Relaxed structures from a DFT study of CH3C(CH)CH3 adsorbed on Cu(111)

They can include metastable forms and reference structures, such as a clean host or a free molecule. Learned potentials proposed many of the starting structures, and made any amorphous part.

A slab (C4Cu64H7), relaxed in rev-vdW-DF2 with the first 32 atoms held:
75
Lattice="10.2041 0 0 -5.102 8.837 0 0 0 25" pbc="T T F"
Cu 1.276 0.736 6
Cu 3.826 0.736 6
Cu 6.378 0.736 6
Cu 8.929 0.736 6
Cu 0 2.946 6
Cu 2.551 2.946 6
Cu 5.102 2.946 6
Cu 7.653 2.946 6
Cu -1.276 5.155 6
Cu 1.275 5.155 6
Cu 3.826 5.155 6
Cu 6.378 5.155 6
Cu -2.551 7.364 6
Cu 0 7.364 6
Cu 2.551 7.364 6
Cu 5.102 7.364 6
Cu 0 0 8.083
Cu 2.551 0 8.083
Cu 5.102 0 8.083
Cu 7.653 0 8.083
Cu -1.276 2.209 8.083
Cu 1.275 2.209 8.083
Cu 3.826 2.209 8.083
Cu 6.378 2.209 8.083
Cu -2.551 4.418 8.083
Cu 0 4.418 8.083
Cu 2.551 4.418 8.083
Cu 5.102 4.418 8.083
Cu -3.827 6.628 8.083
Cu -1.276 6.628 8.083
Cu 1.276 6.628 8.083
Cu 3.826 6.628 8.083
Cu -0.032 1.496 10.143
Cu -1.302 3.696 10.137
Cu 1.241 3.697 10.138
Cu 3.794 3.7 10.14
Cu 6.352 3.697 10.145
Cu -2.579 5.907 10.144
Cu 2.519 5.911 10.142
Cu -3.858 8.124 10.143
Cu 3.799 8.127 10.144
Cu 2.546 1.48 10.182
Cu 5.072 1.48 10.166
Cu 7.595 1.482 10.188
Cu -0.032 5.923 10.159
Cu 5.072 5.913 10.151
Cu -1.305 8.126 10.155
Cu 1.246 8.127 10.155
Cu 1.232 0.764 12.208
Cu 8.898 0.763 12.209
Cu -0.037 2.97 12.213
Cu 2.504 2.981 12.198
Cu 5.068 3.011 12.162
Cu 7.626 2.984 12.201
Cu -1.318 5.168 12.202
Cu 1.245 5.169 12.2
Cu 3.787 5.185 12.208
Cu 6.341 5.185 12.212
Cu -2.618 7.373 12.182
Cu -0.044 7.352 12.197
Cu 2.548 7.377 12.184
Cu 5.067 7.393 12.217
Cu 3.78 0.762 12.311
Cu 6.348 0.777 12.337
C 5.156 0.109 13.813
H 0.036 7.837 14.023
H 5.27 2.759 14.37
C 4.694 0.743 14.94
C 4.76 2.219 15.186
H 3.753 2.652 15.319
H -1.026 7.719 15.879
H 5.319 2.419 16.117
C -0.985 8.796 16.088
H 3.095 0.309 16.312
H 4.709 0.121 17.005

A slab (C4Cu64H7), relaxed in rev-vdW-DF2 with the first 32 atoms held:
75
Lattice="10.2041 0 0 -5.102 8.837 0 0 0 25" pbc="T T F"
Cu 1.276 0.736 6
Cu 3.826 0.736 6
Cu 6.378 0.736 6
Cu 8.929 0.736 6
Cu 0 2.946 6
Cu 2.551 2.946 6
Cu 5.102 2.946 6
Cu 7.653 2.946 6
Cu -1.276 5.155 6
Cu 1.275 5.155 6
Cu 3.826 5.155 6
Cu 6.378 5.155 6
Cu -2.551 7.364 6
Cu 0 7.364 6
Cu 2.551 7.364 6
Cu 5.102 7.364 6
Cu 0 0 8.083
Cu 2.551 0 8.083
Cu 5.102 0 8.083
Cu 7.653 0 8.083
Cu -1.276 2.209 8.083
Cu 1.275 2.209 8.083
Cu 3.826 2.209 8.083
Cu 6.378 2.209 8.083
Cu -2.551 4.418 8.083
Cu 0 4.418 8.083
Cu 2.551 4.418 8.083
Cu 5.102 4.418 8.083
Cu -3.827 6.628 8.083
Cu -1.276 6.628 8.083
Cu 1.276 6.628 8.083
Cu 3.826 6.628 8.083
Cu -0.038 1.49 10.138
Cu 2.52 1.488 10.142
Cu 5.077 1.488 10.149
Cu 7.624 1.49 10.139
Cu 1.242 3.697 10.141
Cu 6.35 3.695 10.147
Cu 2.523 5.917 10.14
Cu 5.074 5.913 10.141
Cu 3.792 8.126 10.139
Cu -1.308 3.729 10.183
Cu 3.798 3.7 10.151
Cu -2.572 5.907 10.158
Cu -0.036 5.914 10.158
Cu -3.846 8.114 10.159
Cu -1.3 8.112 10.16
Cu 1.216 8.107 10.188
Cu 1.23 0.773 12.203
Cu 3.794 0.79 12.184
Cu 6.344 0.766 12.208
Cu 8.887 0.763 12.213
Cu -0.035 2.959 12.196
Cu 2.518 2.963 12.208
Cu 5.068 2.968 12.219
Cu 7.615 2.967 12.208
Cu 1.276 5.158 12.161
Cu 3.797 5.178 12.209
Cu 6.317 5.16 12.183
Cu -2.627 7.403 12.206
Cu 2.523 7.391 12.201
Cu 5.048 7.39 12.202
Cu -1.307 5.178 12.306
Cu -0.032 7.386 12.335
C -1.186 6.645 13.832
H -2.154 7.174 14.056
H 1.205 5.453 14.336
C -0.783 6.037 14.994
C 0.524 5.337 15.198
H 0.377 4.258 15.38
H -2.619 6.552 16.037
H 1.041 5.743 16.085
C -1.659 6.052 16.218
H -1.86 5.021 16.555
H -1.147 6.557 17.055

A slab (C4Cu64H7), relaxed in rev-vdW-DF2 with the first 32 atoms held:
75
Lattice="10.2041 0 0 -5.102 8.837 0 0 0 25" pbc="T T F"
Cu 1.276 0.736 6
Cu 3.826 0.736 6
Cu 6.378 0.736 6
Cu 8.929 0.736 6
Cu 0 2.946 6
Cu 2.551 2.946 6
Cu 5.102 2.946 6
Cu 7.653 2.946 6
Cu -1.276 5.155 6
Cu 1.275 5.155 6
Cu 3.826 5.155 6
Cu 6.378 5.155 6
Cu -2.551 7.364 6
Cu 0 7.364 6
Cu 2.551 7.364 6
Cu 5.102 7.364 6
Cu 0 0 8.083
Cu 2.551 0 8.083
Cu 5.102 0 8.083
Cu 7.653 0 8.083
Cu -1.276 2.209 8.083
Cu 1.275 2.209 8.083
Cu 3.826 2.209 8.083
Cu 6.378 2.209 8.083
Cu -2.551 4.418 8.083
Cu 0 4.418 8.083
Cu 2.551 4.418 8.083
Cu 5.102 4.418 8.083
Cu -3.827 6.628 8.083
Cu -1.276 6.628 8.083
Cu 1.276 6.628 8.083
Cu 3.826 6.628 8.083
Cu -0.033 1.496 10.143
Cu -1.303 3.696 10.137
Cu 1.24 3.697 10.138
Cu 3.794 3.7 10.14
Cu 6.352 3.697 10.145
Cu -2.58 5.907 10.143
Cu 2.518 5.912 10.143
Cu -3.859 8.124 10.143
Cu 3.798 8.127 10.145
Cu 2.544 1.48 10.181
Cu 5.072 1.48 10.168
Cu 7.594 1.482 10.189
Cu -0.032 5.924 10.159
Cu 5.072 5.913 10.151
Cu -1.305 8.126 10.155
Cu 1.245 8.128 10.156
Cu 1.23 0.764 12.208
Cu 8.896 0.764 12.21
Cu -0.039 2.971 12.213
Cu 2.502 2.982 12.196
Cu 5.067 3.011 12.161
Cu 7.625 2.985 12.202
Cu -1.32 5.169 12.203
Cu 1.243 5.17 12.2
Cu 3.785 5.185 12.208
Cu 6.34 5.186 12.212
Cu -2.62 7.373 12.182
Cu -0.046 7.353 12.197
Cu 2.546 7.377 12.184
Cu 5.065 7.393 12.217
Cu 3.776 0.762 12.309
Cu 6.347 0.779 12.344
C 5.151 0.113 13.814
H 0.033 7.841 14.027
H 5.236 2.764 14.369
C 4.64 0.748 14.921
C 4.702 2.223 15.171
H 3.694 2.659 15.28
H -1.122 7.725 15.836
C -1.086 8.803 16.046
H 5.24 2.42 16.117
H 2.987 0.318 16.232
H 4.574 0.127 16.984

A slab (C4Cu64H7), relaxed in rev-vdW-DF2 with the first 32 atoms held:
75
Lattice="10.2041 0 0 -5.102 8.837 0 0 0 25" pbc="T T F"
Cu 1.276 0.736 6
Cu 3.826 0.736 6
Cu 6.378 0.736 6
Cu 8.929 0.736 6
Cu 0 2.946 6
Cu 2.551 2.946 6
Cu 5.102 2.946 6
Cu 7.653 2.946 6
Cu -1.276 5.155 6
Cu 1.275 5.155 6
Cu 3.826 5.155 6
Cu 6.378 5.155 6
Cu -2.551 7.364 6
Cu 0 7.364 6
Cu 2.551 7.364 6
Cu 5.102 7.364 6
Cu 0 0 8.083
Cu 2.551 0 8.083
Cu 5.102 0 8.083
Cu 7.653 0 8.083
Cu -1.276 2.209 8.083
Cu 1.275 2.209 8.083
Cu 3.826 2.209 8.083
Cu 6.378 2.209 8.083
Cu -2.551 4.418 8.083
Cu 0 4.418 8.083
Cu 2.551 4.418 8.083
Cu 5.102 4.418 8.083
Cu -3.827 6.628 8.083
Cu -1.276 6.628 8.083
Cu 1.276 6.628 8.083
Cu 3.826 6.628 8.083
Cu -0.027 1.49 10.144
Cu 2.526 1.489 10.137
Cu 5.066 1.489 10.143
Cu 7.617 1.488 10.143
Cu 1.25 3.696 10.145
Cu 6.34 3.693 10.144
Cu -2.585 5.91 10.142
Cu -0.032 5.91 10.14
Cu -1.306 8.123 10.138
Cu -1.309 3.697 10.151
Cu 3.79 3.728 10.188
Cu 2.53 5.914 10.167
Cu 5.064 5.904 10.155
Cu -3.87 8.112 10.159
Cu 1.267 8.102 10.181
Cu 3.79 8.114 10.155
Cu 1.242 0.767 12.203
Cu 3.787 0.757 12.213
Cu 6.332 0.761 12.208
Cu 8.888 0.791 12.182
Cu 2.504 2.95 12.201
Cu -0.045 2.962 12.212
Cu 5.063 2.959 12.21
Cu 7.61 2.962 12.217
Cu -1.321 5.175 12.208
Cu 1.202 5.152 12.162
Cu 6.365 5.152 12.184
Cu -2.579 7.384 12.2
Cu -0.054 7.388 12.197
Cu 5.09 7.41 12.196
Cu 3.775 5.159 12.339
Cu 2.506 7.392 12.311
C 3.759 6.524 13.814
H 4.715 7.088 14.023
H 1.509 5.122 14.373
C 2.972 6.629 14.934
C 1.722 5.841 15.183
H 0.847 6.503 15.303
H 4.275 8.103 15.86
H 1.82 5.266 16.121
C 3.357 7.538 16.071
H 2.546 8.259 16.274
H 3.498 6.959 16.999

A slab (C4Cu64H7), relaxed in rev-vdW-DF2 with the first 32 atoms held:
75
Lattice="10.2041 0 0 -5.102 8.837 0 0 0 25" pbc="T T F"
Cu 1.276 0.736 6
Cu 3.826 0.736 6
Cu 6.378 0.736 6
Cu 8.929 0.736 6
Cu 0 2.946 6
Cu 2.551 2.946 6
Cu 5.102 2.946 6
Cu 7.653 2.946 6
Cu -1.276 5.155 6
Cu 1.275 5.155 6
Cu 3.826 5.155 6
Cu 6.378 5.155 6
Cu -2.551 7.364 6
Cu 0 7.364 6
Cu 2.551 7.364 6
Cu 5.102 7.364 6
Cu 0 0 8.083
Cu 2.551 0 8.083
Cu 5.102 0 8.083
Cu 7.653 0 8.083
Cu -1.276 2.209 8.083
Cu 1.275 2.209 8.083
Cu 3.826 2.209 8.083
Cu 6.378 2.209 8.083
Cu -2.551 4.418 8.083
Cu 0 4.418 8.083
Cu 2.551 4.418 8.083
Cu 5.102 4.418 8.083
Cu -3.827 6.628 8.083
Cu -1.276 6.628 8.083
Cu 1.276 6.628 8.083
Cu 3.826 6.628 8.083
Cu 5.074 1.494 10.14
Cu 3.792 3.705 10.137
Cu 6.346 3.701 10.137
Cu -2.583 5.907 10.138
Cu -0.027 5.912 10.148
Cu 2.519 5.91 10.143
Cu 5.064 5.913 10.138
Cu -0.034 1.492 10.155
Cu 2.514 1.492 10.154
Cu 7.641 1.48 10.164
Cu -1.291 3.691 10.162
Cu 1.225 3.691 10.178
Cu -3.862 8.124 10.153
Cu -1.302 8.117 10.15
Cu 1.248 8.118 10.15
Cu 3.792 8.141 10.179
Cu 1.268 0.75 12.197
Cu 3.804 0.757 12.204
Cu 6.337 0.754 12.196
Cu 2.54 2.987 12.192
Cu 5.058 2.969 12.202
Cu 7.577 2.99 12.17
Cu -1.312 5.187 12.191
Cu 1.234 5.183 12.209
Cu 3.783 5.181 12.211
Cu 6.336 5.184 12.2
Cu -2.58 7.377 12.203
Cu -0.035 7.386 12.221
Cu 2.508 7.386 12.208
Cu 5.063 7.355 12.192
Cu 8.897 0.762 12.343
Cu -0.039 2.965 12.308
C -0.161 1.505 13.845
H 0.806 0.979 14.072
H 7.646 2.694 14.338
C -0.567 2.125 15
C 8.33 2.828 15.195
H -1.727 3.91 15.355
H 1.266 1.619 16.052
H 7.817 2.439 16.092
C 0.306 2.12 16.227
H 0.507 3.155 16.555
H -0.207 1.623 17.067
